Relaxed structures: P6/mmm NbAu2(10-11) on P41212 Ti5Si4(001)

4 cells of NbAu2(10-11) on 2 of Ti5Si4(001), with [10-1-2] along [110]; the film is strained by +1.6% and −3.0% in the plane and +1.6% along its normal. The learned potential PET-MAD placed the film on the substrate, for up to three pairs of terminations. DFT then relaxed up to 6 Å on each side of the interface, with the rest of the substrate held and the rest of the film rigid, and the same atoms of each slab alone.

The interface (48 Au, 24 Nb, 32 Si and 40 Ti atoms), relaxed in r2SCAN+rVV10:
144
Lattice="6.6787 6.6787 0 -6.6787 6.6787 0 0 0 38.4" pbc="T T F"
Si -5.188 5.889 6.73
Si 1.491 5.889 6.73
Ti -0.103 0.994 7.04
Ti -0.103 7.673 7.04
Ti -3.391 4.314 7.114
Ti 3.288 4.314 7.114
Si 1.992 2.284 7.623
Si 1.992 8.963 7.623
Si -2.076 6.37 7.71
Si 4.603 6.37 7.71
Ti -0.01 4.422 8.247
Ti -0.01 11.101 8.247
Ti -2.178 2.222 8.518
Ti -2.178 8.901 8.518
Ti -4.351 6.715 9.075
Ti 2.328 6.715 9.075
Si 0.287 2.022 9.31
Si 0.287 8.701 9.31
Si -2.38 4.702 9.454
Si 4.299 4.702 9.454
Ti 2.348 3.311 10.034
Ti 2.348 9.99 10.034
Ti -1.004 6.71 10.094
Ti 5.675 6.71 10.094
Si 0.927 5.298 10.669
Si 0.927 11.976 10.669
Si -3.023 8.033 10.828
Si 3.656 8.033 10.828
Ti -1.04 3.318 11.194
Ti -1.04 9.996 11.194
Ti 1.143 1.149 11.595
Ti 1.143 7.827 11.595
Ti -3.357 5.646 11.978
Ti 3.322 5.646 11.978
Si 1.33 3.642 12.356
Si 1.33 10.321 12.356
Si -1.374 7.63 12.527
Si 5.304 7.63 12.527
Ti 0.01 5.682 13.089
Ti -3.365 9.028 13.128
Ti 3.315 9.042 13.107
Ti 0.016 12.363 13.077
Si -1.977 4.302 13.712
Si -1.981 10.991 13.701
Si 2.011 6.977 13.807
Si -4.67 6.967 13.874
Ti 0.026 2.338 14.233
Ti 0.002 9.017 14.237
Ti 2.178 4.502 14.642
Ti -4.499 4.5 14.683
Ti 4.361 6.68 15.019
Ti -2.322 6.651 15.106
Si -0.335 4.689 15.433
Si 2.362 8.674 15.423
Si -0.321 11.441 15.442
Si -4.267 8.656 15.472
Ti -2.356 3.366 16.118
Ti 0.962 6.669 16.081
Ti -2.313 10.068 16.094
Ti -5.607 6.674 16.335
Si -0.898 1.412 16.658
Si -0.989 8.114 16.796
Si 2.975 5.469 16.938
Si -3.678 5.272 17.133
Ti 0.951 9.935 17.1
Ti 1.143 3.335 17.166
Ti 5.396 5.699 17.709
Ti 3.231 7.923 17.66
Ti -1.195 5.585 17.753
Ti -3.43 7.821 17.823
Si -1.126 3.074 18.357
Si 3.722 3.836 18.411
Au 0.497 7.331 18.715
Nb 0.394 1.066 19.119
Au 1.18 11.799 19.055
Nb -2.833 4.456 19.684
Nb 2.654 5.908 19.737
Nb -0.883 9.675 19.719
Au 2.253 2.759 19.869
Au 4.448 8.128 19.85
Au 0.113 4.622 19.973
Au 1.927 9.269 19.977
Au -2.195 7.225 20.077
Au 5.505 5.722 20.364
Au -4.382 6.054 21.527
Au 0.557 7.533 21.568
Au -0.943 2.71 21.803
Au 3.839 4.143 21.757
Nb 0.236 10.6 22.082
Nb -1.494 5.515 22.209
Nb 3.522 7.162 22.231
Nb 1.905 2.167 22.415
Au 1.424 5.132 22.419
Au 3.123 10.186 22.393
Au -0.128 0.187 22.532
Au -1.798 8.472 22.487
Au 4.978 5.285 24.025
Au -3.374 6.936 24.015
Au 1.628 8.623 23.976
Au -0.01 3.647 24.116
Nb 2.973 3.267 24.523
Nb -0.378 6.618 24.487
Nb 4.625 8.281 24.485
Nb 1.296 11.623 24.483
Au 0.882 1.191 24.795
Au -2.457 4.531 24.795
Au 2.552 6.2 24.795
Au -0.787 9.54 24.795
Au 1.029 4.677 26.373
Au 6.038 6.347 26.373
Au -2.311 8.017 26.373
Au 2.699 9.686 26.373
Nb -1.023 2.626 26.736
Nb 3.986 4.295 26.736
Nb -4.362 5.965 26.736
Nb 0.647 7.634 26.736
Au 1.936 2.245 27.05
Au -1.403 5.584 27.05
Au 3.606 7.254 27.05
Au 0.266 10.593 27.05
Au 0.468 0.778 28.72
Au -2.872 4.117 28.72
Au 2.137 5.787 28.72
Au -1.202 9.126 28.72
Nb 0.058 3.706 29.068
Nb 5.067 5.375 29.068
Nb -3.282 7.045 29.068
Nb 1.727 8.715 29.068
Au 2.988 3.298 29.327
Au -0.352 6.637 29.327
Au 4.657 8.307 29.327
Au 1.318 11.647 29.327
Nb 1.133 4.782 31.145
Nb 6.142 6.451 31.145
Nb -2.206 8.121 31.145
Nb 2.803 9.791 31.145
Au 1.621 1.919 31.213
Au -1.718 5.259 31.213
Au 3.291 6.928 31.213
Au -0.048 10.268 31.213
Au -0.99 2.649 31.679
Au 4.019 4.318 31.679
Au -4.329 5.988 31.679
Au 0.679 7.658 31.679

The strained slab of P6/mmm NbAu2(10-11) alone (48 Au and 24 Nb atoms), relaxed in r2SCAN+rVV10:
72
Lattice="6.6787 6.6787 0 -6.6787 6.6787 0 0 0 25.6" pbc="T T F"
Au 2.813 3.354 6.722
Au -0.526 6.693 6.722
Au 4.483 8.363 6.722
Au 1.144 11.702 6.722
Nb 0.758 1.298 7.247
Au 0.228 4.107 7.196
Nb -2.581 4.638 7.247
Au 5.237 5.777 7.196
Nb 2.428 6.307 7.247
Au -3.112 7.447 7.196
Au 1.898 9.117 7.196
Nb -0.912 9.647 7.247
Au -1.158 2.721 9.04
Au 3.851 4.39 9.04
Au -4.498 6.06 9.04
Au 0.511 7.73 9.04
Nb 1.782 2.322 9.32
Nb -1.557 5.661 9.32
Nb 3.452 7.331 9.32
Nb 0.112 10.67 9.32
Au 1.377 5.256 9.657
Au 6.386 6.926 9.657
Au -1.962 8.595 9.657
Au 3.047 10.265 9.657
Au -0.097 3.781 11.302
Au 4.912 5.45 11.302
Au -3.437 7.12 11.302
Au 1.572 8.79 11.302
Nb 2.882 3.421 11.716
Nb -0.457 6.76 11.716
Nb 4.552 8.43 11.716
Nb 1.212 11.769 11.716
Au 0.803 1.341 12.007
Au -2.537 4.681 12.007
Au 2.472 6.35 12.007
Au -0.867 9.69 12.007
Au 0.949 4.827 13.585
Au 5.958 6.497 13.585
Au -2.39 8.167 13.585
Au 2.619 9.836 13.585
Nb -1.102 2.775 13.948
Nb 3.907 4.445 13.948
Nb -4.441 6.115 13.948
Nb 0.568 7.784 13.948
Au 1.857 2.395 14.262
Au -1.483 5.734 14.262
Au 3.526 7.404 14.262
Au 0.187 10.743 14.262
Au 0.388 0.928 15.932
Au -2.951 4.267 15.932
Au 2.058 5.937 15.932
Au -1.282 9.276 15.932
Nb -0.022 3.856 16.28
Nb 4.987 5.525 16.28
Nb -3.361 7.195 16.28
Nb 1.648 8.865 16.28
Au 2.908 3.448 16.539
Au -0.431 6.787 16.539
Au 4.578 8.457 16.539
Au 1.238 11.796 16.539
Au 1.542 2.069 18.425
Nb 1.053 4.932 18.357
Au -1.797 5.409 18.425
Nb 6.062 6.601 18.357
Au 3.212 7.078 18.425
Nb -2.286 8.271 18.357
Nb 2.723 9.941 18.357
Au -0.128 10.418 18.425
Au -1.07 2.799 18.891
Au 3.939 4.468 18.891
Au -4.409 6.138 18.891
Au 0.6 7.808 18.891

The interface (48 Au, 24 Nb, 32 Si and 40 Ti atoms), relaxed in r2SCAN+rVV10:
144
Lattice="6.6787 6.6787 0 -6.6787 6.6787 0 0 0 38.4" pbc="T T F"
Si -1.523 2.876 6.719
Si -1.523 9.555 6.719
Ti -3.345 7.693 6.807
Ti 3.333 7.693 6.807
Si -5.164 5.889 7.099
Si 1.514 5.889 7.099
Ti -0.052 1.047 7.562
Ti -3.32 4.354 7.626
Ti 3.359 4.354 7.626
Ti -0.052 7.725 7.562
Si 1.943 2.44 8.276
Si -1.94 6.331 8.345
Si 4.739 6.331 8.345
Si 1.943 9.119 8.276
Ti -0.025 4.37 8.618
Ti -0.026 11.049 8.618
Ti -2.202 8.864 9.135
Ti 4.477 8.864 9.135
Ti -4.337 6.73 9.575
Ti 2.342 6.73 9.575
Si 0.281 2.024 9.899
Si 0.281 8.703 9.899
Si -2.374 4.701 10.036
Si 4.305 4.701 10.036
Ti 2.358 3.323 10.633
Ti 2.358 10.002 10.633
Ti -0.988 6.707 10.684
Ti 5.69 6.707 10.684
Si 0.943 5.302 11.21
Si 0.943 11.981 11.21
Si -3.032 8.018 11.403
Si 3.647 8.018 11.403
Ti -1.033 3.322 11.768
Ti -1.033 10.001 11.768
Ti 1.143 1.143 12.157
Ti 1.143 7.822 12.157
Ti -3.357 5.646 12.547
Ti 3.322 5.646 12.547
Si 1.333 3.657 12.944
Si 1.338 10.339 12.938
Si -1.377 7.622 13.103
Si 5.302 7.631 13.106
Ti 0.009 5.677 13.645
Ti 0.006 12.359 13.645
Ti -3.371 9.024 13.688
Ti 3.305 9.022 13.691
Si -1.994 4.277 14.284
Si -1.994 10.957 14.275
Si -4.677 6.97 14.389
Si 2.001 6.964 14.411
Ti 0.031 2.314 14.794
Ti 0.019 9.005 14.77
Ti 2.177 11.172 15.236
Ti 2.197 4.482 15.253
Ti -2.303 6.649 15.571
Ti 4.384 6.655 15.607
Si -0.356 11.363 15.935
Si -0.349 4.708 15.959
Si -4.283 8.638 16.019
Si 2.4 8.624 16.041
Ti -5.722 6.674 16.684
Ti -2.381 3.361 16.814
Ti 1.069 6.624 16.779
Ti -2.334 9.985 16.769
Si -0.83 8.059 17.222
Si -0.999 1.45 17.333
Ti 0.942 3.285 17.613
Si 3.078 5.35 17.631
Si -3.735 5.4 17.585
Ti 0.947 10.001 17.605
Ti -1.287 5.625 18.16
Ti 5.573 5.606 18.157
Au 0.323 0.746 19.336
Au -1.843 8.741 19.324
Au -3.57 3.612 19.413
Au 1.304 5.373 19.423
Au 4.099 7.694 19.774
Au 2.234 2.785 20.02
Nb -0.73 3.278 19.973
Nb -3.827 6.601 19.976
Nb 1.094 8.332 20.021
Nb 4.123 4.78 20.086
Au 0.566 11.335 20.073
Au -1.005 6.342 20.531
Au 2.516 6.463 21.726
Au -2.592 4.676 21.827
Au -0.871 9.752 21.779
Au 0.802 1.448 21.893
Nb 0.433 4.393 22.195
Nb 5.439 6.055 22.18
Nb -2.881 7.736 22.23
Nb 2.098 9.409 22.206
Au -1.669 2.264 22.5
Au -4.997 5.664 22.492
Au 3.341 3.969 22.581
Au 0.126 7.377 22.668
Au -1.487 5.809 24.1
Au 3.516 7.469 24.106
Au 0.189 10.833 24.101
Au 1.853 2.472 24.164
Nb -0.177 0.444 24.519
Nb -3.499 3.804 24.571
Nb 1.509 5.46 24.569
Nb -1.823 8.812 24.571
Au -0.562 3.397 24.857
Au 4.447 5.066 24.857
Au -3.901 6.736 24.857
Au 1.108 8.406 24.857
Au 2.924 3.543 26.435
Au -0.415 6.883 26.435
Au 4.594 8.553 26.435
Au 1.254 11.892 26.435
Nb 0.872 1.491 26.798
Nb -2.467 4.831 26.798
Nb 2.542 6.501 26.798
Nb -0.797 9.84 26.798
Au 0.492 4.45 27.113
Au 5.501 6.12 27.113
Au -2.847 7.79 27.113
Au 2.162 9.459 27.113
Au -0.976 2.983 28.782
Au 4.033 4.653 28.782
Au -4.316 6.322 28.782
Au 0.693 7.992 28.782
Nb 1.953 2.572 29.131
Nb -1.387 5.911 29.131
Nb 3.622 7.581 29.131
Nb 0.283 10.92 29.131
Au -0.126 0.494 29.389
Au -3.466 3.834 29.389
Au 1.544 5.504 29.389
Au -1.796 8.843 29.389
Nb 3.028 3.648 31.207
Nb -0.311 6.987 31.207
Nb 4.698 8.657 31.207
Nb 1.358 11.996 31.207
Au 0.177 4.125 31.275
Au 5.186 5.794 31.275
Au -3.162 7.464 31.275
Au 1.847 9.134 31.275
Au 0.905 1.515 31.741
Au -2.434 4.854 31.741
Au 2.575 6.524 31.741
Au -0.765 9.863 31.741

The interface (48 Au, 24 Nb, 32 Si and 40 Ti atoms), relaxed in r2SCAN+rVV10:
144
Lattice="6.6787 6.6787 0 -6.6787 6.6787 0 0 0 38.4" pbc="T T F"
Ti 2.132 4.404 6.676
Ti 2.132 11.082 6.676
Si -0.348 4.856 7.134
Si -0.348 11.535 7.134
Ti -2.399 6.627 7.251
Ti 4.28 6.627 7.251
Si -4.144 8.606 7.452
Si 2.535 8.606 7.452
Ti -2.258 3.427 8.005
Ti -2.258 10.106 8.005
Ti -5.616 6.709 8.107
Ti 1.062 6.709 8.107
Si -0.939 1.372 8.723
Si -0.939 8.051 8.723
Si -3.679 5.273 8.858
Si 3 5.273 8.858
Ti 1.043 3.377 9.118
Ti 1.043 10.056 9.118
Ti -1.138 5.537 9.578
Ti -1.138 12.216 9.578
Ti -3.3 7.701 10.005
Ti 3.379 7.701 10.005
Si -1.327 3.057 10.356
Si -1.327 9.735 10.356
Si -5.309 5.729 10.532
Si 1.37 5.729 10.532
Ti -0.024 0.992 11.083
Ti -0.024 7.671 11.083
Ti -3.312 4.324 11.175
Ti 3.367 4.324 11.175
Si 1.964 2.391 11.678
Si 1.964 9.07 11.678
Si -2 6.374 11.855
Si 4.679 6.374 11.855
Ti -0.017 4.372 12.233
Ti -0.017 11.051 12.233
Ti -2.196 2.196 12.623
Ti -2.196 8.875 12.623
Ti -4.335 6.723 13.04
Ti 2.298 6.668 13.028
Si 0.323 2.013 13.396
Si 0.316 8.69 13.399
Si -2.366 4.739 13.581
Si 4.284 4.706 13.576
Ti 2.368 10.017 14.049
Ti 2.324 3.34 14.137
Ti 5.694 6.694 14.111
Ti -1.004 6.734 14.207
Si 0.971 12.031 14.687
Si 0.921 5.324 14.803
Si 3.578 7.994 14.84
Si -3.041 8.068 14.95
Ti -1.014 3.309 15.267
Ti -0.997 10.013 15.276
Ti 1.139 1.162 15.704
Ti 1.141 7.853 15.71
Ti 3.318 5.605 16.027
Ti -3.312 5.664 16.033
Si 1.471 10.447 16.286
Si 5.243 7.535 16.358
Si 1.35 3.705 16.508
Si -1.379 7.664 16.607
Ti 3.3 8.999 17.226
Ti 0.037 12.348 17.178
Ti -0.022 5.692 17.311
Ti -3.402 9.049 17.369
Si -1.954 4.23 17.814
Si -1.898 10.965 17.81
Ti -0.261 2.205 17.951
Si -4.764 7.077 18.031
Si 1.908 7.085 18.032
Ti 0.155 9.316 17.952
Au 4.358 6.676 18.7
Au -4.322 4.665 18.759
Au -0.582 7.672 19.715
Au 1.33 2.906 19.751
Au 0.201 0.301 20.017
Au 2.025 8.804 20.017
Nb -1.772 2.542 20.097
Au 3.771 3.869 20.094
Au -1.539 5.234 20.101
Nb 1.446 5.68 20.112
Nb -3.37 7.56 20.123
Nb -0.216 10.786 20.093
Au -4.81 5.489 21.612
Au 3.513 7.125 21.593
Au 0.085 3.881 21.922
Au -1.558 8.906 21.907
Nb -2.848 3.458 22.252
Nb 0.519 6.826 22.274
Nb -4.504 8.474 22.287
Nb -1.142 11.841 22.258
Au -0.77 1.361 22.509
Au 0.954 9.764 22.507
Au 2.612 4.746 22.552
Au -2.424 6.385 22.554
Au -5.888 6.54 24.076
Au 2.456 8.201 24.071
Au -0.918 4.907 24.18
Au -2.59 9.911 24.173
Nb 1.106 2.874 24.595
Nb -3.892 4.53 24.561
Nb 4.463 6.206 24.562
Nb -0.556 7.889 24.591
Au -1.814 2.46 24.865
Au 1.525 5.799 24.865
Au -3.484 7.469 24.865
Au -0.144 10.808 24.865
Au -0.291 0.937 26.443
Au 3.048 4.276 26.443
Au -1.961 5.946 26.443
Au 1.379 9.285 26.443
Nb 0.091 3.894 26.806
Nb -4.918 5.564 26.806
Nb 3.43 7.233 26.806
Nb -1.579 8.903 26.806
Au -2.868 3.513 27.12
Au 0.471 6.853 27.12
Au -4.538 8.522 27.12
Au -1.198 11.862 27.12
Au -1.399 2.046 28.79
Au 1.94 5.386 28.79
Au -3.069 7.055 28.79
Au 0.27 10.395 28.79
Nb -0.989 4.974 29.138
Nb -5.998 6.644 29.138
Nb 2.35 8.314 29.138
Nb -2.659 9.983 29.138
Au 1.089 2.897 29.397
Au -3.92 4.567 29.397
Au 4.429 6.236 29.397
Au -0.58 7.906 29.397
Nb -0.395 1.041 31.215
Nb 2.944 4.381 31.215
Nb -2.065 6.05 31.215
Nb 1.275 9.39 31.215
Au -2.553 3.188 31.283
Au 0.786 6.527 31.283
Au -4.223 8.197 31.283
Au -0.884 11.536 31.283
Au 0.058 3.917 31.749
Au -4.951 5.587 31.749
Au 3.398 7.256 31.749
Au -1.611 8.926 31.749
